Relaxed surfaces of TiNbAl2 (Cmmm)

Miller indices refer to the conventional cell with roughly a = 5.6 Å, b = 8.2 Å, c = 2.8 Å. A slab's termination, or an adsorbate's site, needn't be the most stable one. Unless it was free, the lattice is the bulk crystal's, which may come from another functional.

A (110) slab (6 Al, 3 Nb and 3 Ti atoms), relaxed in r2SCAN with the first 4 atoms held:
12
Lattice="2.8308 0 0 0 4.9797 0 0 0 26.3858" pbc="T T F"
Ti 0 0 12.032
Al 1.415 2.49 12.032
Al 1.415 0.901 14.353
Nb 0 3.391 14.353
Al 1.415 0.62 7.337
Ti 0 3.118 7.484
Nb 0 1.584 9.724
Al 1.415 4.075 9.705
Ti 0 1.822 16.677
Al 1.415 4.311 16.67
Nb 0 0.214 18.874
Al 1.415 2.719 19.135

A (201) slab (14 Al, 7 Nb and 7 Ti atoms), relaxed in r2SCAN:
28
Lattice="5.7281 0 0 -0.1674 5.7257 0 0 0 26.752" pbc="T T F"
Al 4.28 1.431 7.396
Al 1.305 4.32 7.396
Nb 4.175 4.299 7.428
Ti 1.42 1.462 7.463
Al 2.859 0.009 9.343
Al -0.074 2.858 9.343
Nb 2.796 2.879 9.383
Ti 5.542 5.707 9.391
Nb 1.381 1.422 11.379
Al 4.244 1.42 11.381
Al 1.295 4.284 11.381
Ti 4.163 4.286 11.395
Ti 2.763 2.845 13.376
Al 5.627 2.845 13.376
Al 2.679 5.707 13.376
Nb 5.543 5.707 13.376
Ti 1.363 1.403 15.357
Al 4.23 1.406 15.371
Al 1.281 4.269 15.371
Nb 4.144 4.267 15.373
Nb 2.73 2.811 17.369
Al 5.6 2.831 17.409
Al 2.667 5.68 17.409
Ti 5.544 5.708 17.361
Nb 1.35 1.39 19.324
Ti 4.105 4.227 19.289
Al 4.22 1.37 19.356
Al 1.246 4.259 19.356

A (021) slab (14 Al, 7 Nb and 7 Ti atoms), relaxed in r2SCAN:
28
Lattice="5.6258 0 0 -2.8129 4.9899 0 0 0 28.7671" pbc="T T F"
Al -1.41 2.542 7.287
Al 1.41 2.542 7.287
Ti 0 0.044 7.516
Nb 2.813 0.026 7.484
Ti 0 1.648 9.731
Nb 2.813 1.605 9.718
Al -1.414 4.119 9.722
Al 1.414 4.119 9.722
Al 1.403 0.733 12.053
Al 4.222 0.733 12.053
Ti 0 3.224 12.051
Nb 2.813 3.217 12.055
Al 1.406 2.323 14.384
Al 4.219 2.323 14.384
Ti 0 4.818 14.384
Nb 2.813 4.818 14.384
Nb 0 1.428 16.712
Ti 2.813 1.422 16.717
Al -1.41 3.913 16.715
Al 1.41 3.913 16.715
Al 1.399 0.527 19.045
Al 4.227 0.527 19.045
Nb 0 3.041 19.049
Ti 2.813 2.998 19.037
Nb 0 4.62 21.283
Ti 2.813 4.602 21.251
Al 1.403 2.104 21.48
Al 4.223 2.104 21.48

A (111) slab (24 Al, 12 Nb and 12 Ti atoms), relaxed in r2SCAN:
48
Lattice="5.7281 0 0 2.5952 9.4539 0 0 0 29.2815" pbc="T T F"
Al 4.374 2.113 7.477
Nb 1.479 2.218 7.589
Al 5.524 9.428 8.507
Al 7.011 4.721 8.648
Ti 0.086 0.082 8.702
Ti 4.136 4.681 8.654
Al 4.068 7.301 9.74
Al 5.671 2.622 9.842
Nb 6.926 7.275 9.765
Nb 2.81 2.593 9.864
Ti 1.425 0.445 11.037
Al 4.289 0.442 11.001
Al 2.681 5.192 11.005
Ti 5.522 5.206 11.04
Nb 2.592 7.765 12.182
Al 5.473 7.772 12.19
Al 1.315 3.062 12.263
Nb 4.181 3.065 12.272
Ti 2.805 0.916 13.414
Al 5.666 0.922 13.438
Ti 6.95 5.644 13.447
Al 4.089 5.652 13.434
Nb 4.016 8.24 14.597
Al 6.883 8.251 14.616
Al 2.707 3.521 14.666
Nb 5.574 3.532 14.684
Al 1.328 1.396 15.843
Ti 2.641 6.128 15.835
Al 5.501 6.12 15.848
Ti 4.19 1.402 15.868
Al 2.547 8.71 17.019
Nb 5.409 8.707 17.009
Nb 1.27 4.006 17.099
Al 4.118 4 17.091
Ti 5.57 1.873 18.245
Ti 4.068 6.566 18.242
Al 2.706 1.876 18.281
Al 6.91 6.58 18.277
Al 3.919 9.15 19.439
Nb 6.78 9.179 19.418
Nb 2.664 4.496 19.517
Al 5.522 4.471 19.542
Ti 1.181 2.236 20.579
Al 2.579 7.051 20.634
Ti 5.454 7.091 20.628
Al 4.066 2.344 20.774
Nb 5.516 0.1 21.693
Al 2.621 0.205 21.804
